Relaxed structures from a DFT study of CH3C(C)NC adsorbed on Al/Co-terminated CoAl(110)

They can include metastable forms and reference structures, such as a clean host or a free molecule. Learned potentials proposed many of the starting structures, and made any amorphous part.

A slab (Al32C4Co32H3N), relaxed in rev-vdW-DF2 with the first 32 atoms held:
72
Lattice="9.8332 0 0 -3.2777 9.2708 0 0 0 25" pbc="T T F"
Al 0 0 6
Co 2.458 0 6
Al 4.917 0 6
Co 7.375 0 6
Co -0.819 2.318 6
Al 1.639 2.318 6
Co 4.097 2.318 6
Al 6.555 2.318 6
Al -1.639 4.635 6
Co 0.819 4.635 6
Al 3.278 4.635 6
Co 5.736 4.635 6
Co -2.458 6.953 6
Al 0 6.953 6
Co 2.458 6.953 6
Al 4.917 6.953 6
Co 0.819 1.159 8.007
Al 3.278 1.159 8.007
Co 5.736 1.159 8.007
Al 8.194 1.159 8.007
Al 0 3.477 8.007
Co 2.458 3.477 8.007
Al 4.917 3.477 8.007
Co 7.375 3.477 8.007
Co -0.819 5.794 8.007
Al 1.639 5.794 8.007
Co 4.097 5.794 8.007
Al 6.555 5.794 8.007
Al -1.639 8.112 8.007
Co 0.819 8.112 8.007
Al 3.278 8.112 8.007
Co 5.736 8.112 8.007
Al 1.658 2.345 9.95
Co 2.448 0.007 10.007
Co -0.809 2.309 10.009
Co 4.085 2.323 10.016
Al 6.553 2.323 10.008
Co 0.828 4.626 10.017
Co 5.725 4.64 10.016
Al 8.184 4.64 10.018
Co 2.467 6.944 10.016
Al 4.913 6.948 10.035
Al 0.006 6.953 10.008
Co 7.366 6.966 10.019
Al 6.538 9.245 9.951
Al 1.647 9.263 10.018
Co 4.113 9.268 10.019
Al 3.278 4.635 10.056
Co 0.823 1.152 11.834
Co 5.758 1.172 11.927
Co 7.343 3.472 11.944
Co -0.813 5.819 11.927
Co 0.829 8.079 11.945
Co 4.108 5.808 11.983
Co 5.82 8.225 12.023
Al 3.349 1.087 12.143
Co 2.34 3.307 12.056
Al -0.09 3.519 12.142
Al 3.298 8.135 12.149
Al 8.172 1.205 12.214
Al 4.875 3.465 12.155
Al 1.643 5.751 12.155
Al 6.572 5.819 12.15
Al -1.586 8.106 12.209
C 0.05 0.11 13.281
C 1.556 2.228 13.332
C 0.409 0.639 14.531
N 1.21 1.764 14.486
H 5.899 8.491 15.726
C 0.002 0.087 15.858
H -2.389 9.049 16.435
H 9.313 0.853 16.452

A slab (Al32C4Co32H3N), relaxed in rev-vdW-DF2 with the first 32 atoms held:
72
Lattice="9.8332 0 0 -3.2777 9.2708 0 0 0 25" pbc="T T F"
Al 0 0 6
Co 2.458 0 6
Al 4.917 0 6
Co 7.375 0 6
Co -0.819 2.318 6
Al 1.639 2.318 6
Co 4.097 2.318 6
Al 6.555 2.318 6
Al -1.639 4.635 6
Co 0.819 4.635 6
Al 3.278 4.635 6
Co 5.736 4.635 6
Co -2.458 6.953 6
Al 0 6.953 6
Co 2.458 6.953 6
Al 4.917 6.953 6
Co 0.819 1.159 8.007
Al 3.278 1.159 8.007
Co 5.736 1.159 8.007
Al 8.194 1.159 8.007
Al 0 3.477 8.007
Co 2.458 3.477 8.007
Al 4.917 3.477 8.007
Co 7.375 3.477 8.007
Co -0.819 5.794 8.007
Al 1.639 5.794 8.007
Co 4.097 5.794 8.007
Al 6.555 5.794 8.007
Al -1.639 8.112 8.007
Co 0.819 8.112 8.007
Al 3.278 8.112 8.007
Co 5.736 8.112 8.007
Co 2.454 0 10.01
Al 4.934 0 10.018
Co -0.797 2.304 10.016
Al 1.633 2.323 9.992
Co 4.098 2.347 9.979
Al 6.569 2.326 9.997
Co 0.832 4.628 10.026
Al 3.275 4.649 10.034
Co 5.728 4.638 9.994
Al 8.189 4.63 10.015
Al -0.006 6.946 10.034
Al 4.906 6.948 10.014
Co 7.366 6.943 9.981
Co 2.424 6.969 10.041
Co 4.101 9.266 9.998
Al 6.543 9.261 10.018
Al 3.406 1.186 11.939
Co 5.803 1.205 11.915
Co 7.368 3.457 11.941
Co -0.834 5.766 11.94
Co 5.716 8.086 11.944
Co 0.853 1.182 12.036
Co 4.096 5.806 11.952
Al -1.692 8.064 12.028
Al 8.216 1.154 12.138
Co 2.408 3.374 12.053
Al 4.924 3.499 12.147
Co 0.791 8.143 12.111
Al 3.281 8.12 12.143
Al -0.061 3.499 12.157
Al 1.636 5.774 12.153
Al 6.55 5.768 12.152
C 1.852 2.177 13.28
C 0.115 8.833 13.586
C 1.649 1.149 14.217
N 2.695 0.19 14.392
H -0.085 1.992 15.172
C 0.664 1.209 15.349
H 0.148 0.245 15.471
H 1.199 1.431 16.287

A slab (Al32C4Co32H3N), relaxed in rev-vdW-DF2 with the first 32 atoms held:
72
Lattice="9.8332 0 0 -3.2777 9.2708 0 0 0 25" pbc="T T F"
Al 0 0 6
Co 2.458 0 6
Al 4.917 0 6
Co 7.375 0 6
Co -0.819 2.318 6
Al 1.639 2.318 6
Co 4.097 2.318 6
Al 6.555 2.318 6
Al -1.639 4.635 6
Co 0.819 4.635 6
Al 3.278 4.635 6
Co 5.736 4.635 6
Co -2.458 6.953 6
Al 0 6.953 6
Co 2.458 6.953 6
Al 4.917 6.953 6
Co 0.819 1.159 8.007
Al 3.278 1.159 8.007
Co 5.736 1.159 8.007
Al 8.194 1.159 8.007
Al 0 3.477 8.007
Co 2.458 3.477 8.007
Al 4.917 3.477 8.007
Co 7.375 3.477 8.007
Co -0.819 5.794 8.007
Al 1.639 5.794 8.007
Co 4.097 5.794 8.007
Al 6.555 5.794 8.007
Al -1.639 8.112 8.007
Co 0.819 8.112 8.007
Al 3.278 8.112 8.007
Co 5.736 8.112 8.007
Co 7.376 0.009 10.027
Al 9.829 0.007 10.041
Al 1.611 2.337 9.995
Co 4.118 2.337 9.962
Al 6.564 2.317 10.024
Co 9.013 2.312 10.024
Co 0.825 4.638 10.024
Al 3.27 4.637 10.041
Co 5.728 4.628 10
Al 8.184 4.643 10.027
Al 0.004 6.945 10.024
Co 2.451 6.949 10.027
Al 4.922 6.949 10.022
Co -2.454 6.963 10
Co -0.83 9.245 9.962
Al 1.671 9.248 9.984
Al 3.29 1.15 11.782
Co 7.338 3.461 11.956
Co -0.817 5.835 11.956
Co 4.097 5.783 11.958
Co 5.746 8.116 11.958
Co 5.665 1.085 12.052
Co 0.892 1.266 12.063
Co 2.381 3.372 12.063
Al -0.087 3.538 12.128
Al 4.891 3.475 12.131
Al 6.556 5.794 12.126
Al -1.646 8.136 12.13
Co 0.866 8.202 12.051
Al 8.199 1.155 12.176
Al 1.644 5.791 12.176
Al 3.341 8.067 12.154
C 4.548 0.26 13.29
C 2.129 1.972 13.328
N 2.801 1.495 14.326
C 3.882 0.728 14.478
C 4.355 0.362 15.849
H 5.442 0.507 15.931
H 0.873 8.568 16.046
H 3.843 0.969 16.605
